Relaxed surfaces of TmRhSb (Pnma)

Miller indices refer to the conventional cell with roughly a = 7.0 Å, b = 4.4 Å, c = 7.7 Å. A slab's termination, or an adsorbate's site, needn't be the most stable one. Unless it was free, the lattice is the bulk crystal's, which may come from another functional.

A (101) slab (8 Rh, 8 Sb and 8 Tm atoms), relaxed in RPBE with the first 12 atoms held:
24
Lattice="4.5654 0 0 0 10.631 0 0 0 23.8338" pbc="T T F"
Sb 1.141 9.706 9.817
Rh 3.424 4.337 9.883
Rh 3.424 8.702 10.745
Tm 3.424 1.137 10.806
Sb 1.141 3.316 10.792
Tm 1.141 6.531 10.893
Tm 3.424 4.1 12.94
Sb 3.424 7.315 13.042
Tm 1.141 9.494 13.028
Rh 1.141 1.929 13.088
Sb 3.424 0.925 14.017
Rh 1.141 6.294 13.951
Sb 3.424 2.307 7.591
Tm 3.424 9.744 7.835
Tm 1.141 4.414 7.906
Sb 3.424 6.481 8.144
Rh 1.141 7.723 8.209
Rh 1.141 1.456 8.689
Rh 3.424 9.175 15.145
Rh 3.424 2.908 15.625
Sb 1.141 4.15 15.689
Tm 3.424 6.217 15.927
Tm 1.141 0.887 15.998
Sb 1.141 8.324 16.243

A (101) slab (8 Rh, 8 Sb and 8 Tm atoms), relaxed in RPBE with the first 12 atoms held:
24
Lattice="4.5654 0 0 0 10.631 0 0 0 23.8338" pbc="T T F"
Sb 3.424 2.307 6.341
Tm 3.424 9.744 6.585
Tm 1.141 4.414 6.656
Sb 3.424 6.481 6.894
Rh 1.141 7.723 6.959
Rh 1.141 1.456 7.439
Rh 3.424 4.337 8.633
Sb 1.141 9.706 8.567
Sb 1.141 3.316 9.542
Rh 3.424 8.702 9.495
Tm 3.424 1.137 9.556
Tm 1.141 6.531 9.643
Tm 3.424 4.142 11.722
Sb 3.424 7.33 11.793
Tm 1.141 9.405 11.753
Rh 1.141 2.071 12.021
Sb 3.424 0.755 12.535
Rh 1.141 6.272 12.691
Rh 3.424 9.161 13.938
Rh 3.424 2.781 14.153
Sb 1.141 4.056 14.364
Tm 1.141 0.799 14.635
Tm 3.424 6.156 14.666
Sb 1.141 8.246 14.993

A (101) slab with H added as an adsorbate (1 H, 16 Rh, 16 Sb and 16 Tm atoms), relaxed in RPBE with the first 24 atoms held:
49
Lattice="9.1308 0 0 0 10.631 0 0 0 23.8338" pbc="T T F"
Sb 3.424 2.307 6.341
Sb 7.989 2.307 6.341
Tm 3.424 9.744 6.585
Tm 7.989 9.744 6.585
Tm 1.141 4.414 6.656
Tm 5.707 4.414 6.656
Sb 3.424 6.481 6.894
Sb 7.989 6.481 6.894
Rh 1.141 7.723 6.959
Rh 5.707 7.723 6.959
Rh 1.141 1.456 7.439
Rh 5.707 1.456 7.439
Rh 3.424 4.337 8.633
Rh 7.989 4.337 8.633
Sb 1.141 9.706 8.567
Sb 5.707 9.706 8.567
Sb 1.141 3.316 9.542
Sb 5.707 3.316 9.542
Rh 3.424 8.702 9.495
Rh 7.989 8.702 9.495
Tm 3.424 1.137 9.556
Tm 7.989 1.137 9.556
Tm 1.141 6.531 9.643
Tm 5.707 6.531 9.643
Tm 3.424 4.098 11.706
Tm 7.989 4.131 11.706
Sb 3.424 7.303 11.762
Sb 7.989 7.334 11.787
Tm 1.157 9.425 11.774
Tm 5.691 9.425 11.774
Rh 1.148 2.036 11.974
Rh 5.7 2.036 11.974
Sb 3.424 0.812 12.57
Sb 7.989 0.754 12.599
Rh 1.153 6.291 12.693
Rh 5.695 6.291 12.693
Rh 3.424 9.115 13.866
Rh 7.989 9.119 13.929
Rh 7.989 2.804 14.168
Sb 1.173 4.01 14.2
Sb 5.675 4.01 14.2
Rh 3.424 2.614 14.504
Tm 3.424 6.099 14.646
Tm 7.989 6.129 14.642
Tm 1.199 0.783 14.721
Tm 5.649 0.783 14.721
Sb 1.15 8.225 14.99
Sb 5.698 8.225 14.99
H 3.424 1.409 15.704

A (101) slab with H added as an adsorbate (1 H, 16 Rh, 16 Sb and 16 Tm atoms), relaxed in RPBE with the first 24 atoms held:
49
Lattice="9.1308 0 0 0 10.631 0 0 0 23.8338" pbc="T T F"
Sb 3.424 2.307 6.341
Sb 7.989 2.307 6.341
Tm 3.424 9.744 6.585
Tm 7.989 9.744 6.585
Tm 1.141 4.414 6.656
Tm 5.707 4.414 6.656
Sb 3.424 6.481 6.894
Sb 7.989 6.481 6.894
Rh 1.141 7.723 6.959
Rh 5.707 7.723 6.959
Rh 1.141 1.456 7.439
Rh 5.707 1.456 7.439
Rh 3.424 4.337 8.633
Rh 7.989 4.337 8.633
Sb 1.141 9.706 8.567
Sb 5.707 9.706 8.567
Sb 1.141 3.316 9.542
Sb 5.707 3.316 9.542
Rh 3.424 8.702 9.495
Rh 7.989 8.702 9.495
Tm 3.424 1.137 9.556
Tm 7.989 1.137 9.556
Tm 1.141 6.531 9.643
Tm 5.707 6.531 9.643
Tm 7.989 4.112 11.732
Tm 3.424 4.212 11.698
Sb 7.989 7.299 11.785
Tm 1.111 9.405 11.753
Tm 5.737 9.405 11.753
Sb 3.424 7.421 11.865
Rh 1.138 2.06 12.03
Rh 5.71 2.06 12.03
Sb 3.424 0.764 12.465
Sb 7.989 0.76 12.561
Rh 1.137 6.236 12.664
Rh 5.711 6.236 12.664
Rh 7.989 9.122 13.894
Rh 3.424 2.82 14.063
Rh 3.424 9.319 14.077
Rh 7.989 2.764 14.182
Sb 1.141 4.041 14.377
Sb 5.707 4.041 14.377
Tm 1.212 0.752 14.641
Tm 5.636 0.752 14.641
Tm 7.989 6.105 14.656
Tm 3.424 6.155 14.664
Sb 1.114 8.184 14.983
Sb 5.734 8.184 14.983
H 3.424 10.421 15.346

A (101) slab with CH3 added as an adsorbate (1 C, 3 H, 16 Rh, 16 Sb and 16 Tm atoms), relaxed in RPBE with the first 24 atoms held:
52
Lattice="9.1308 0 0 0 10.631 0 0 0 23.8338" pbc="T T F"
Sb 3.424 2.307 6.341
Sb 7.989 2.307 6.341
Tm 3.424 9.744 6.585
Tm 7.989 9.744 6.585
Tm 1.141 4.414 6.656
Tm 5.707 4.414 6.656
Sb 3.424 6.481 6.894
Sb 7.989 6.481 6.894
Rh 1.141 7.723 6.959
Rh 5.707 7.723 6.959
Rh 1.141 1.456 7.439
Rh 5.707 1.456 7.439
Rh 3.424 4.337 8.633
Rh 7.989 4.337 8.633
Sb 1.141 9.706 8.567
Sb 5.707 9.706 8.567
Sb 1.141 3.316 9.542
Sb 5.707 3.316 9.542
Rh 3.424 8.702 9.495
Rh 7.989 8.702 9.495
Tm 3.424 1.137 9.556
Tm 7.989 1.137 9.556
Tm 1.141 6.531 9.643
Tm 5.707 6.531 9.643
Tm 3.428 4.139 11.698
Tm 7.97 4.068 11.704
Sb 7.981 7.276 11.75
Sb 3.429 7.355 11.787
Tm 1.085 9.437 11.775
Tm 5.754 9.444 11.776
Rh 1.126 2.012 11.918
Rh 5.728 1.991 11.939
Sb 3.41 0.759 12.574
Sb 8 0.875 12.703
Rh 1.137 6.296 12.684
Rh 5.71 6.256 12.699
Rh 7.985 9.097 13.836
Rh 3.416 9.128 13.924
Sb 1.058 3.979 14.1
Rh 3.398 2.813 14.166
Sb 5.742 3.982 14.202
Tm 3.421 6.118 14.617
Tm 7.973 6.112 14.644
Tm 5.656 0.788 14.721
Rh 7.916 2.571 14.748
Tm 1.16 0.769 14.765
Sb 1.126 8.212 14.983
Sb 5.708 8.234 14.996
C 8.788 1.621 16.539
H 8.793 0.511 16.665
H 0.676 1.998 16.811
H 8.159 1.983 17.362

A (101) slab with CH3 added as an adsorbate (1 C, 3 H, 16 Rh, 16 Sb and 16 Tm atoms), relaxed in RPBE with the first 24 atoms held:
52
Lattice="9.1308 0 0 0 10.631 0 0 0 23.8338" pbc="T T F"
Sb 3.424 2.307 6.341
Sb 7.989 2.307 6.341
Tm 3.424 9.744 6.585
Tm 7.989 9.744 6.585
Tm 1.141 4.414 6.656
Tm 5.707 4.414 6.656
Sb 3.424 6.481 6.894
Sb 7.989 6.481 6.894
Rh 1.141 7.723 6.959
Rh 5.707 7.723 6.959
Rh 1.141 1.456 7.439
Rh 5.707 1.456 7.439
Rh 3.424 4.337 8.633
Rh 7.989 4.337 8.633
Sb 1.141 9.706 8.567
Sb 5.707 9.706 8.567
Sb 1.141 3.316 9.542
Sb 5.707 3.316 9.542
Rh 3.424 8.702 9.495
Rh 7.989 8.702 9.495
Tm 3.424 1.137 9.556
Tm 7.989 1.137 9.556
Tm 1.141 6.531 9.643
Tm 5.707 6.531 9.643
Rh 5.707 1.822 11.841
Tm 3.509 4.126 11.756
Tm 7.905 4.126 11.756
Sb 3.443 7.32 11.786
Sb 7.971 7.32 11.786
Tm 1.141 9.393 11.778
Tm 5.707 9.471 11.751
Rh 1.141 2.225 12.011
Sb 3.341 0.795 12.6
Sb 8.072 0.795 12.6
Rh 1.141 6.28 12.645
Rh 5.707 6.196 12.71
Rh 3.414 9.128 13.901
Rh 7.999 9.128 13.901
Rh 3.455 2.842 14.173
Rh 7.959 2.842 14.173
Sb 1.141 4.076 14.226
Tm 5.707 0.851 14.588
Sb 5.707 4.103 14.671
Tm 3.489 6.158 14.684
Tm 7.925 6.158 14.684
Sb 1.141 8.165 14.887
Tm 1.141 0.812 14.992
Sb 5.707 8.316 14.971
C 1.141 1.011 17.317
H 0.258 1.563 17.689
H 2.025 1.563 17.689
H 1.141 0.03 17.827

A (101) slab with CH3 added as an adsorbate (1 C, 3 H, 16 Rh, 16 Sb and 16 Tm atoms), relaxed in RPBE with the first 24 atoms held:
52
Lattice="9.1308 0 0 0 10.631 0 0 0 23.8338" pbc="T T F"
Sb 3.424 2.307 6.341
Sb 7.989 2.307 6.341
Tm 3.424 9.744 6.585
Tm 7.989 9.744 6.585
Tm 1.141 4.414 6.656
Tm 5.707 4.414 6.656
Sb 3.424 6.481 6.894
Sb 7.989 6.481 6.894
Rh 1.141 7.723 6.959
Rh 5.707 7.723 6.959
Rh 1.141 1.456 7.439
Rh 5.707 1.456 7.439
Rh 3.424 4.337 8.633
Rh 7.989 4.337 8.633
Sb 1.141 9.706 8.567
Sb 5.707 9.706 8.567
Sb 1.141 3.316 9.542
Sb 5.707 3.316 9.542
Rh 3.424 8.702 9.495
Rh 7.989 8.702 9.495
Tm 3.424 1.137 9.556
Tm 7.989 1.137 9.556
Tm 1.141 6.531 9.643
Tm 5.707 6.531 9.643
Tm 3.424 4.079 11.699
Tm 7.988 4.133 11.705
Sb 3.424 7.28 11.748
Sb 7.988 7.348 11.789
Tm 1.175 9.433 11.776
Tm 5.672 9.434 11.776
Rh 1.151 2.018 11.948
Rh 5.697 2.015 11.946
Sb 3.423 0.843 12.629
Sb 7.99 0.761 12.602
Rh 1.146 6.283 12.691
Rh 5.701 6.283 12.693
Rh 3.424 9.098 13.833
Rh 7.989 9.124 13.927
Rh 7.987 2.805 14.182
Sb 1.185 3.989 14.169
Sb 5.66 3.99 14.171
Rh 3.421 2.598 14.617
Tm 3.422 6.1 14.634
Tm 7.99 6.126 14.629
Tm 1.179 0.789 14.745
Tm 5.669 0.789 14.743
Sb 1.153 8.23 14.99
Sb 5.695 8.228 14.988
C 3.43 1.354 16.431
H 2.603 0.635 16.681
H 4.286 0.675 16.702
H 3.408 2.097 17.243

A (101) slab (16 Rh, 16 Sb and 16 Tm atoms), relaxed in RPBE with the first 24 atoms held:
48
Lattice="9.1308 0 0 0 10.631 0 0 0 23.8338" pbc="T T F"
Sb 3.424 2.307 6.341
Sb 7.989 2.307 6.341
Tm 3.424 9.744 6.585
Tm 7.989 9.744 6.585
Tm 1.141 4.414 6.656
Tm 5.707 4.414 6.656
Sb 3.424 6.481 6.894
Sb 7.989 6.481 6.894
Rh 1.141 7.723 6.959
Rh 5.707 7.723 6.959
Rh 1.141 1.456 7.439
Rh 5.707 1.456 7.439
Rh 3.424 4.337 8.633
Rh 7.989 4.337 8.633
Sb 1.141 9.706 8.567
Sb 5.707 9.706 8.567
Sb 1.141 3.316 9.542
Sb 5.707 3.316 9.542
Rh 3.424 8.702 9.495
Rh 7.989 8.702 9.495
Tm 3.424 1.137 9.556
Tm 7.989 1.137 9.556
Tm 1.141 6.531 9.643
Tm 5.707 6.531 9.643
Tm 3.426 4.137 11.727
Tm 7.985 4.135 11.727
Sb 3.424 7.329 11.798
Sb 7.987 7.325 11.796
Tm 1.138 9.405 11.758
Tm 5.706 9.408 11.757
Rh 5.704 2.05 12.005
Rh 1.14 2.058 12.01
Sb 3.42 0.753 12.54
Sb 7.989 0.755 12.54
Rh 1.141 6.264 12.681
Rh 5.705 6.261 12.683
Rh 7.986 9.15 13.924
Rh 3.421 9.151 13.927
Rh 3.424 2.778 14.152
Rh 7.985 2.78 14.153
Sb 1.14 4.056 14.362
Sb 5.704 4.06 14.379
Tm 1.139 0.798 14.634
Tm 5.704 0.8 14.632
Tm 3.421 6.146 14.669
Tm 7.987 6.146 14.667
Sb 1.138 8.244 14.987
Sb 5.704 8.244 14.984
